Relaxed crystal structures

KBaGdWO6 (F-43m), relaxed in r2SCAN+rVV10:
{"group": "F-43m", "cell": {"a": 8.376}, "sites": [["K", "4a", 0, 0, 0], ["Ba", "4b", 0.5, 0.5, 0.5], ["Gd", "4c", 0.25, 0.25, 0.25], ["W", "4d", 0.75, 0.75, 0.75], ["O", "24g", 0.5206, 0.25, 0.25]]}

WO3 (P4/ncc), relaxed in r2SCAN+rVV10:
{"group": "P4/ncc", "origin": 2, "cell": {"a": 5.189, "c": 7.901}, "sites": [["W", "4c", 0.25, 0.25, 0.2858], ["O", "4c", 0.25, 0.25, 0.0063], ["O", "8f", 0.0514, -0.0514, 0.25]]}

WO3 (P21/c), relaxed in r2SCAN+rVV10:
{"group": "P2_1/c", "cell": {"a": 5.251, "b": 5.088, "c": 7.634, "beta": 92.35}, "sites": [["W", "4e", 0.2551, 0.2379, 0.2879], ["O", "4e", 0.2522, 0.1615, 0.0074], ["O", "4e", 0.0401, -0.0422, 0.2936], ["O", "4e", 0.5492, 0.0452, 0.2934]]}

WO3 (R3c), relaxed in r2SCAN+rVV10:
{"group": "R3c", "cell": {"a": 5.183, "c": 13.291}, "sites": [["W", "6a", 0, 0, 0.019], ["O", "18b", 0.584, 0.0029, 0.2515]]}

WO3 (I23), relaxed in r2SCAN+rVV10:
{"group": "I23", "cell": {"a": 7.456}, "sites": [["W", "8c", 0.2721, 0.2721, 0.2721], ["O", "24f", 0.0047, 0.2842, 0.2074]]}

WO3 (I222), relaxed in r2SCAN+rVV10:
{"group": "I222", "cell": {"a": 7.611, "b": 7.359, "c": 7.401}, "sites": [["W", "8k", 0.2841, 0.2568, 0.2345], ["O", "8k", 0.0059, 0.2837, 0.2097], ["O", "8k", 0.2105, 0.0036, 0.2876], ["O", "8k", 0.2869, 0.2074, -0.0042]]}

BaO2 (I4/mmm), relaxed in r2SCAN+rVV10:
{"group": "I4/mmm", "cell": {"a": 3.791, "c": 6.812}, "sites": [["Ba", "2a", 0, 0, 0], ["O", "4e", 0, 0, 0.3914]]}

WO3 (R3), relaxed in r2SCAN+rVV10:
{"group": "R3", "cell": {"a": 10.542, "c": 6.49}, "sites": [["W", "3a", 0, 0, 0.544], ["W", "9b", -0.1721, -0.3336, 0.2092], ["O", "9b", 0.1635, 0.0442, 0.3384], ["O", "9b", 0.0242, -0.2354, 0.0572], ["O", "9b", -0.0274, 0.2337, -0.0411], ["O", "9b", -0.1662, -0.0453, -0.3211]]}

KGdO2 (R-3m), relaxed in r2SCAN+rVV10:
{"group": "R-3m", "cell": {"a": 3.504, "c": 18.505}, "sites": [["K", "3a", 0, 0, 0], ["Gd", "3b", 0, 0, 0.5], ["O", "6c", 0, 0, 0.23]]}

WO3 (C2), relaxed in r2SCAN+rVV10:
{"group": "I2", "cell": {"a": 7.425, "b": 7.339, "c": 7.612, "beta": 90}, "sites": [["W", "4c", 0.2681, 0.266, 0.2817], ["W", "4c", 0.2647, -0.2376, -0.2839], ["O", "4c", 0.0045, 0.2923, 0.209], ["O", "4c", 0.2062, 0.0064, 0.2818], ["O", "4c", 0.2835, 0.2149, 0.0061], ["O", "4c", 0.0048, -0.2841, -0.2085], ["O", "4c", 0.2076, 0.0064, -0.2849], ["O", "4c", 0.2827, -0.2029, -0.0058]]}
